Relaxed structures from a DFT study of the ligand transfer F* + Hhfac → hfac* + HF, which hands hfac to a top Al atom (originally bonded to 3 O and 3 F) on fluorinated α-Al2O3(0001), with 15.3 F per nm²

They can include metastable forms and reference structures, such as a clean host or a free molecule. Learned potentials proposed many of the starting structures, and made any amorphous part.

A slab (Al42C5F48H2O44), relaxed in r2SCAN+rVV10 with the first 28 atoms held:
141
Lattice="12.5758 0 0 -6.2879 10.891 0 0 0 25" pbc="T T F"
F 10.91 0.639 6
F 1.387 1.123 6.001
F 3.873 1.349 6.001
F 6.419 2.195 6.001
F 9.472 2.679 6
F -0.618 2.905 6
F 1.928 3.751 6
F 4.981 4.235 6
F 7.466 4.461 6
F -2.563 5.307 6
F 0.489 5.791 6
F 2.975 6.017 6
F 5.521 6.863 6
F -4.002 7.347 6
F -1.516 7.573 6
F 1.03 8.419 6.001
F 4.082 8.903 6
F 6.568 9.129 6
F -3.462 9.975 6
F -0.409 10.459 6
F 2.077 10.684 6
Al 5.391 1.038 6.824
Al 0.899 2.593 6.824
Al 8.984 4.149 6.824
Al 4.492 5.705 6.824
Al 0.001 7.261 6.824
Al -4.491 8.817 6.824
Al 3.594 10.373 6.824
Al 2.696 0.519 7.153
Al 10.78 2.075 7.152
Al 6.289 3.63 7.152
Al 1.797 5.186 7.153
Al -2.693 6.743 7.152
Al 5.39 8.298 7.152
Al 0.899 9.854 7.153
O 4.28 0.076 8.067
O 6.778 0.556 8.066
O 9.605 0.924 8.066
O -0.212 1.632 8.066
O 2.287 2.112 8.066
O 5.113 2.48 8.066
O 7.873 3.188 8.065
O 10.372 3.668 8.065
O 0.622 4.036 8.066
O 3.382 4.744 8.066
O 5.88 5.224 8.065
O 8.707 5.591 8.064
O -1.109 6.3 8.065
O 1.389 6.78 8.066
O 4.215 7.147 8.066
O 6.974 7.856 8.065
O -3.103 8.336 8.066
O -0.276 8.703 8.066
O 2.484 9.411 8.066
O 4.981 9.891 8.066
O -4.768 10.259 8.066
Al 0 0 8.88
Al 8.085 1.556 8.881
Al 3.594 3.112 8.881
Al -0.897 4.668 8.881
Al 7.188 6.223 8.878
Al 2.695 7.779 8.882
Al -1.795 9.335 8.884
Al 5.39 1.036 9.426
Al 0.899 2.594 9.426
Al 8.984 4.149 9.424
Al 4.492 5.704 9.425
Al 0.002 7.261 9.426
Al -4.49 8.817 9.425
Al 3.592 10.373 9.426
O 8.361 0.113 10.242
O 11.188 0.482 10.242
O 1.112 0.961 10.242
O 3.87 1.668 10.242
O 6.696 2.038 10.241
O 9.196 2.518 10.239
O -0.621 3.225 10.241
O 2.206 3.594 10.242
O 4.705 4.072 10.241
O 7.462 4.778 10.238
O -2.284 5.15 10.238
O 0.216 5.629 10.242
O 2.974 6.337 10.244
O 5.799 6.705 10.241
O 8.298 7.183 10.238
O -1.519 7.893 10.241
O 1.309 8.262 10.244
O 3.809 8.741 10.243
O 6.565 9.448 10.243
O -3.185 9.817 10.243
O -0.685 10.296 10.244
Al 2.696 0.518 11.162
Al 10.778 2.078 11.163
Al 6.287 3.628 11.161
Al 1.798 5.187 11.164
Al -2.692 6.742 11.159
Al 5.392 8.296 11.153
Al 0.898 9.854 11.166
Al -0.002 0.006 11.476
Al 8.084 1.557 11.476
Al 3.592 3.11 11.476
Al -0.896 4.669 11.476
Al 7.189 6.217 11.471
Al 2.697 7.78 11.479
Al -1.798 9.334 11.483
F 7.057 0.402 12.312
F 9.599 1.248 12.304
F -0.487 1.473 12.308
F 2.563 1.955 12.311
F 5.107 2.797 12.31
F 7.597 3.027 12.308
F -1.928 3.516 12.308
F 0.618 4.354 12.31
F 3.109 4.579 12.312
F 6.154 5.069 12.306
F 8.705 5.903 12.299
F -1.382 6.138 12.308
F 1.671 6.624 12.314
F 4.217 7.469 12.313
F 6.71 7.69 12.308
F -2.832 8.177 12.305
F -0.281 9.021 12.312
F 2.213 9.249 12.312
F 5.262 9.731 12.311
F -4.776 10.576 12.312
F -2.285 10.804 12.312
F 3.767 10.778 14.608
F 7.565 5.889 14.861
H -5.231 10.364 14.914
F -3.036 6.778 15.007
O -4.155 9.187 14.989
O 6.378 10.662 14.974
C 7.672 8.235 15.227
F 3.512 8.695 15.151
C 5.7 9.571 15.219
C 6.255 8.335 15.353
C 4.211 9.809 15.404
C 8.297 6.846 15.46
H 5.641 7.469 15.54
F 3.968 10.169 16.675
F 8.305 6.58 16.779

A slab (Al42C5F48H2O44), relaxed in r2SCAN+rVV10 with the first 28 atoms held:
141
Lattice="12.5758 0 0 -6.2879 10.891 0 0 0 25" pbc="T T F"
F 10.91 0.639 6
F 1.387 1.123 6.001
F 3.873 1.349 6.001
F 6.419 2.195 6.001
F 9.472 2.679 6
F -0.618 2.905 6
F 1.928 3.751 6
F 4.981 4.235 6
F 7.466 4.461 6
F -2.563 5.307 6
F 0.489 5.791 6
F 2.975 6.017 6
F 5.521 6.863 6
F -4.002 7.347 6
F -1.516 7.573 6
F 1.03 8.419 6.001
F 4.082 8.903 6
F 6.568 9.129 6
F -3.462 9.975 6
F -0.409 10.459 6
F 2.077 10.684 6
Al 5.391 1.038 6.824
Al 0.899 2.593 6.824
Al 8.984 4.149 6.824
Al 4.492 5.705 6.824
Al 0.001 7.261 6.824
Al -4.491 8.817 6.824
Al 3.594 10.373 6.824
Al 2.696 0.519 7.153
Al 10.78 2.075 7.153
Al 6.289 3.631 7.153
Al 1.797 5.186 7.153
Al -2.694 6.742 7.153
Al 5.39 8.298 7.153
Al 0.899 9.854 7.153
O 4.28 0.076 8.066
O 6.778 0.556 8.066
O 9.605 0.924 8.066
O -0.211 1.632 8.066
O 2.287 2.112 8.067
O 5.113 2.48 8.066
O 7.873 3.188 8.066
O 10.371 3.668 8.065
O 0.622 4.036 8.066
O 3.381 4.744 8.066
O 5.88 5.223 8.065
O 8.706 5.592 8.066
O -1.11 6.3 8.066
O 1.388 6.78 8.066
O 4.215 7.147 8.065
O 6.975 7.856 8.066
O -3.103 8.336 8.066
O -0.276 8.704 8.066
O 2.483 9.412 8.066
O 4.981 9.892 8.066
O -4.767 10.259 8.066
Al 0.001 -0.001 8.881
Al 8.085 1.556 8.881
Al 3.594 3.113 8.882
Al -0.897 4.668 8.881
Al 7.186 6.223 8.881
Al 2.696 7.78 8.882
Al -1.795 9.335 8.88
Al 5.391 1.038 9.426
Al 0.899 2.593 9.426
Al 8.984 4.15 9.425
Al 4.491 5.705 9.426
Al 0.002 7.261 9.426
Al -4.491 8.816 9.425
Al 3.593 10.373 9.425
O 8.362 0.113 10.242
O 11.188 0.484 10.241
O 1.112 0.961 10.244
O 3.87 1.667 10.244
O 6.698 2.038 10.241
O 9.197 2.518 10.241
O -0.622 3.226 10.24
O 2.206 3.592 10.243
O 4.706 4.072 10.241
O 7.464 4.78 10.241
O -2.286 5.151 10.242
O 0.215 5.629 10.241
O 2.971 6.337 10.24
O 5.799 6.705 10.24
O 8.299 7.184 10.241
O -1.519 7.892 10.241
O 1.307 8.263 10.242
O 3.806 8.74 10.24
O 6.565 9.449 10.241
O -3.184 9.817 10.242
O -0.685 10.297 10.244
Al 2.696 0.517 11.156
Al 10.779 2.078 11.16
Al 6.29 3.631 11.162
Al 1.798 5.187 11.163
Al -2.694 6.742 11.163
Al 5.389 8.297 11.161
Al 0.9 9.854 11.164
Al 12.569 0 11.477
Al 8.087 1.556 11.477
Al 3.595 3.113 11.479
Al -0.896 4.67 11.476
Al 7.187 6.224 11.477
Al 2.696 7.779 11.478
Al -1.794 9.334 11.475
F 7.057 0.402 12.312
F 9.603 1.245 12.31
F -0.479 1.48 12.303
F 2.566 1.952 12.314
F 5.112 2.792 12.306
F 7.601 3.025 12.31
F -1.925 3.515 12.311
F 0.618 4.353 12.31
F 3.111 4.587 12.303
F 6.158 5.068 12.31
F 8.701 5.911 12.311
F -1.383 6.137 12.31
F 1.664 6.626 12.309
F 4.211 7.463 12.308
F 6.704 7.696 12.302
F -2.823 8.18 12.309
F -0.282 9.024 12.313
F 2.21 9.248 12.31
F 5.254 9.734 12.303
F -4.776 10.576 12.313
F -2.288 10.8 12.316
F 3.652 3.334 14.717
F -4.346 8.397 14.71
O 12.477 0.146 14.848
H 0.389 1.689 14.822
O 1.129 2.353 14.996
F 6.083 8.411 15.029
C -5.347 10.486 15.22
C 2.155 1.641 15.381
C 7.228 8.957 15.411
C 2.156 0.284 15.508
C 3.364 2.494 15.719
H -3.246 10.648 15.825
F 4.441 1.741 15.958
F 7.431 8.666 16.709
F 3.116 3.23 16.811

A slab (Al42C5F48H2O44), relaxed in r2SCAN+rVV10 with the first 28 atoms held:
141
Lattice="12.5758 0 0 -6.2879 10.891 0 0 0 25" pbc="T T F"
F 10.91 0.639 6
F 1.387 1.123 6.001
F 3.873 1.349 6.001
F 6.419 2.195 6.001
F 9.472 2.679 6
F -0.618 2.905 6
F 1.928 3.751 6
F 4.981 4.235 6
F 7.466 4.461 6
F -2.563 5.307 6
F 0.489 5.791 6
F 2.975 6.017 6
F 5.521 6.863 6
F -4.002 7.347 6
F -1.516 7.573 6
F 1.03 8.419 6.001
F 4.082 8.903 6
F 6.568 9.129 6
F -3.462 9.975 6
F -0.409 10.459 6
F 2.077 10.684 6
Al 5.391 1.038 6.824
Al 0.899 2.593 6.824
Al 8.984 4.149 6.824
Al 4.492 5.705 6.824
Al 0.001 7.261 6.824
Al -4.491 8.817 6.824
Al 3.594 10.373 6.824
Al 2.696 0.519 7.153
Al 10.78 2.075 7.152
Al 6.288 3.631 7.152
Al 1.797 5.186 7.153
Al -2.694 6.742 7.153
Al 5.39 8.298 7.153
Al 0.899 9.853 7.152
O 4.28 0.076 8.065
O 6.778 0.556 8.064
O 9.605 0.924 8.065
O -0.212 1.632 8.066
O 2.287 2.112 8.066
O 5.113 2.48 8.065
O 7.873 3.188 8.065
O 10.371 3.668 8.066
O 0.622 4.036 8.066
O 3.382 4.744 8.066
O 5.88 5.224 8.066
O 8.707 5.592 8.066
O -1.11 6.299 8.066
O 1.388 6.779 8.066
O 4.215 7.148 8.066
O 6.975 7.856 8.066
O -3.103 8.335 8.066
O -0.276 8.703 8.065
O 2.484 9.411 8.066
O 4.982 9.892 8.066
O -4.768 10.259 8.066
Al 0.001 0 8.88
Al 8.085 1.555 8.877
Al 3.594 3.112 8.881
Al -0.897 4.668 8.882
Al 7.187 6.224 8.881
Al 2.695 7.779 8.884
Al -1.795 9.335 8.881
Al 5.39 1.037 9.424
Al 0.901 2.594 9.426
Al 8.983 4.15 9.425
Al 4.491 5.706 9.426
Al 0.001 7.26 9.426
Al -4.49 8.817 9.426
Al 3.594 10.372 9.425
O 8.361 0.114 10.237
O 11.188 0.482 10.242
O 1.112 0.962 10.242
O 3.872 1.669 10.239
O 6.697 2.041 10.238
O 9.196 2.517 10.241
O -0.621 3.224 10.243
O 2.206 3.595 10.242
O 4.706 4.074 10.242
O 7.463 4.781 10.241
O -2.286 5.148 10.244
O 0.214 5.628 10.244
O 2.972 6.337 10.244
O 5.799 6.707 10.242
O 8.299 7.185 10.242
O -1.52 7.89 10.242
O 1.308 8.261 10.241
O 3.808 8.741 10.242
O 6.565 9.448 10.243
O -3.183 9.817 10.242
O -0.685 10.295 10.238
Al 2.699 0.519 11.163
Al 10.777 2.074 11.152
Al 6.288 3.633 11.163
Al 1.798 5.187 11.166
Al -2.694 6.742 11.164
Al 5.389 8.298 11.162
Al 0.898 9.852 11.158
Al 0.007 0 11.476
Al 8.078 1.558 11.47
Al 3.596 3.113 11.477
Al -0.898 4.666 11.479
Al 7.187 6.226 11.476
Al 2.696 7.782 11.483
Al -1.795 9.334 11.477
F 7.047 0.402 12.295
F 9.593 1.236 12.308
F -0.492 1.469 12.31
F 2.57 1.955 12.304
F 5.111 2.799 12.309
F 7.603 3.027 12.307
F -1.927 3.506 12.313
F 0.617 4.352 12.312
F 3.108 4.58 12.312
F 6.158 5.071 12.311
F 8.7 5.91 12.312
F -1.386 6.133 12.314
F 1.666 6.626 12.313
F 4.212 7.469 12.312
F 6.701 7.695 12.311
F -2.824 8.179 12.311
F -0.279 9.019 12.307
F 2.211 9.258 12.304
F 5.26 9.74 12.313
F -4.769 10.578 12.309
F -2.277 10.804 12.309
F 1.115 2.28 14.558
F 7.594 1.44 14.829
F 1.082 10.174 14.941
O 12.311 0.061 15.007
O 3.724 9.926 15.016
H 5.279 10.265 14.951
C 9.561 0.164 15.233
C 11.708 1.199 15.234
F -0.535 3.534 15.195
C 8.039 0.319 15.427
C 10.358 1.341 15.357
C 0.089 2.367 15.402
H 9.914 2.31 15.522
F 7.763 0.426 16.739
F 0.581 2.376 16.651

A slab (Al42C5F47HO44), relaxed in r2SCAN+rVV10 with the first 28 atoms held:
139
Lattice="12.5758 0 0 -6.2879 10.891 0 0 0 25" pbc="T T F"
F 10.91 0.639 6
F 1.387 1.123 6.001
F 3.873 1.349 6.001
F 6.419 2.195 6.001
F 9.472 2.679 6
F -0.618 2.905 6
F 1.928 3.751 6
F 4.981 4.235 6
F 7.466 4.461 6
F -2.563 5.307 6
F 0.489 5.791 6
F 2.975 6.017 6
F 5.521 6.863 6
F -4.002 7.347 6
F -1.516 7.573 6
F 1.03 8.419 6.001
F 4.082 8.903 6
F 6.568 9.129 6
F -3.462 9.975 6
F -0.409 10.459 6
F 2.077 10.684 6
Al 5.391 1.038 6.824
Al 0.899 2.593 6.824
Al 8.984 4.149 6.824
Al 4.492 5.705 6.824
Al 0.001 7.261 6.824
Al -4.491 8.817 6.824
Al 3.594 10.373 6.824
Al 2.696 0.519 7.151
Al 10.778 2.074 7.155
Al 6.29 3.63 7.155
Al 1.797 5.187 7.151
Al -2.695 6.742 7.152
Al 5.391 8.299 7.153
Al 0.899 9.854 7.152
O 4.28 0.078 8.061
O 6.781 0.553 8.069
O 9.603 0.927 8.075
O -0.215 1.632 8.067
O 2.286 2.113 8.063
O 5.114 2.48 8.064
O 7.88 3.184 8.078
O 10.367 3.663 8.074
O 0.621 4.036 8.064
O 3.381 4.746 8.064
O 5.88 5.225 8.063
O 8.708 5.591 8.063
O -1.11 6.297 8.064
O 1.389 6.78 8.063
O 4.214 7.15 8.064
O 6.975 7.856 8.064
O -3.103 8.335 8.063
O -0.278 8.701 8.061
O 2.482 9.416 8.068
O 4.981 9.896 8.068
O -4.767 10.259 8.062
Al 0.006 0.002 8.877
Al 8.08 1.549 8.9
Al 3.593 3.114 8.879
Al -0.898 4.667 8.88
Al 7.19 6.223 8.879
Al 2.694 7.782 8.878
Al -1.797 9.336 8.876
Al 5.391 1.038 9.423
Al 0.896 2.596 9.425
Al 8.985 4.141 9.435
Al 4.492 5.71 9.422
Al -0.002 7.261 9.42
Al -4.491 8.817 9.423
Al 3.597 10.377 9.432
O 1.114 0.958 10.227
O 3.872 1.67 10.237
O 6.701 2.043 10.233
O -0.625 3.233 10.238
O 2.206 3.594 10.238
O 4.7 4.076 10.232
O 7.461 4.789 10.23
O -2.288 5.151 10.244
O 0.217 5.633 10.238
O 2.973 6.339 10.239
O 5.797 6.712 10.237
O 8.297 7.188 10.24
O -1.523 7.888 10.237
O 1.307 8.261 10.231
O 3.807 8.742 10.239
O 6.559 9.45 10.234
O -3.182 9.816 10.231
O -0.688 10.287 10.222
O 8.378 0.122 10.27
O 11.176 0.489 10.268
O 9.206 2.502 10.298
Al 6.279 3.643 11.141
Al 0.89 9.849 11.144
Al 2.702 0.517 11.153
Al 10.782 2.087 11.186
Al 1.804 5.188 11.157
Al -2.698 6.744 11.162
Al 5.387 8.302 11.162
Al 8.073 1.563 11.522
Al 3.592 3.109 11.477
Al -0.888 4.684 11.47
Al 7.182 6.231 11.473
Al 2.694 7.782 11.472
Al -1.797 9.332 11.471
Al -6.273 10.885 11.47
F 6.965 0.402 12.242
F -0.437 1.52 12.25
F 2.56 1.952 12.301
F 5.112 2.801 12.3
F 7.596 3.089 12.264
F -1.907 3.534 12.322
F 0.627 4.352 12.297
F 3.112 4.581 12.307
F 6.137 5.084 12.293
F 8.696 5.91 12.308
F -1.381 6.145 12.309
F 1.667 6.626 12.306
F 4.207 7.476 12.312
F 6.699 7.701 12.306
F -2.83 8.182 12.306
F -0.281 9.007 12.295
F 2.203 9.255 12.292
F 5.26 9.75 12.311
F -4.754 10.557 12.277
F -2.271 10.806 12.297
O 9.557 1.273 12.596
C 9.666 1.262 13.962
F 7.348 1.744 14.36
F 1.706 10.57 14.525
O 0.387 0.642 14.553
C 8.363 0.951 14.726
C -0.38 1.55 14.717
C 10.724 1.432 14.762
F -0.572 3.947 14.782
F 1.426 3.104 14.855
C 0.166 2.918 15.221
H 10.446 1.443 15.812
F 8.498 1.106 16.051
F 0.103 2.918 16.567
